Relaxed crystal structures

ZnZrF6 (Fm-3m), relaxed in HSE06:
{"group": "Fm-3m", "cell": {"a": 8.076}, "sites": [["Zn", "4a", 0, 0, 0], ["Zr", "4b", 0.5, 0.5, 0.5], ["F", "24e", 0.2516, 0, 0]]}

K2ZnF4 (I4/mmm), relaxed in HSE06:
{"group": "I4/mmm", "cell": {"a": 4.083, "c": 13.158}, "sites": [["Zn", "2a", 0, 0, 0], ["K", "4e", 0, 0, 0.3543], ["F", "4c", 0, 0.5, 0], ["F", "4e", 0, 0, 0.1541]]}

RbZrF5 (P4/mmm), relaxed in HSE06:
{"group": "P4/mmm", "cell": {"a": 5.907, "c": 4.155}, "sites": [["Zr", "1a", 0, 0, 0], ["Rb", "1d", 0.5, 0.5, 0.5], ["F", "1b", 0, 0, 0.5], ["F", "4j", 0.2367, 0.2367, 0]]}

KZrF5 (P4/mmm), relaxed in HSE06:
{"group": "P4/mmm", "cell": {"a": 5.773, "c": 4.128}, "sites": [["Zr", "1a", 0, 0, 0], ["K", "1d", 0.5, 0.5, 0.5], ["F", "1b", 0, 0, 0.5], ["F", "4j", 0.2423, 0.2423, 0]]}

KZrF5 (I-4m2), relaxed in r2SCAN:
{"group": "I-4m2", "cell": {"a": 8.408, "c": 4.182}, "sites": [["K", "2a", 0, 0, 0], ["Zr", "2c", 0, 0.5, 0.25], ["F", "2d", 0, 0.5, 0.75], ["F", "8i", 0.2655, 0, 0.6982]]}

SrZnF4 (I41/a), relaxed in PBE:
{"group": "I4_1/a", "origin": 2, "cell": {"a": 5.528, "c": 11.874}, "sites": [["Zn", "4a", 0, 0.25, 0.125], ["Sr", "4b", 0, 0.25, 0.625], ["F", "16f", 0.1598, -0.0085, 0.2078]]}

BaZnF4 (I41/a), relaxed in HSE06:
{"group": "I4_1/a", "origin": 2, "cell": {"a": 5.678, "c": 12.597}, "sites": [["Zn", "4a", 0, 0.25, 0.125], ["Ba", "4b", 0, 0.25, 0.625], ["F", "16f", 0.1415, -0.0023, 0.204]]}

YZnF5 (I-4m2), relaxed in PBE:
{"group": "I-4m2", "cell": {"a": 7.661, "c": 4.39}, "sites": [["Y", "2a", 0, 0, 0], ["Zn", "2c", 0, 0.5, 0.25], ["F", "2b", 0, 0, 0.5], ["F", "8i", 0.2849, 0, 0.9775]]}

BaZnF4 (I-42m), relaxed in HSE06:
{"group": "I-42m", "cell": {"a": 5.594, "c": 6.885}, "sites": [["Zn", "2a", 0, 0, 0], ["Ba", "2b", 0, 0, 0.5], ["F", "8i", 0.1933, 0.1933, 0.1642]]}

InZrF5 (P4mm), relaxed in PBE:
{"group": "P4mm", "cell": {"a": 6.068, "c": 4.216}, "sites": [["Zr", "1a", 0, 0, 0], ["In", "1b", 0.5, 0.5, 0.311], ["F", "1a", 0, 0, 0.5039], ["F", "4d", 0.2326, 0.2326, 0.011]]}

GaZrF5 (P4mm), relaxed in HSE06:
{"group": "P4mm", "cell": {"a": 5.844, "c": 4.18}, "sites": [["Ga", "1a", 0, 0, 0], ["Zr", "1b", 0.5, 0.5, 0.2773], ["F", "1b", 0.5, 0.5, 0.7737], ["F", "4d", 0.2606, 0.2606, 0.2658]]}

LuZnF5 (I-4m2), relaxed in HSE06:
{"group": "I-4m2", "cell": {"a": 7.539, "c": 4.296}, "sites": [["Lu", "2a", 0, 0, 0], ["Zn", "2c", 0, 0.5, 0.25], ["F", "2b", 0, 0, 0.5], ["F", "8i", 0.2833, 0, 0.9801]]}
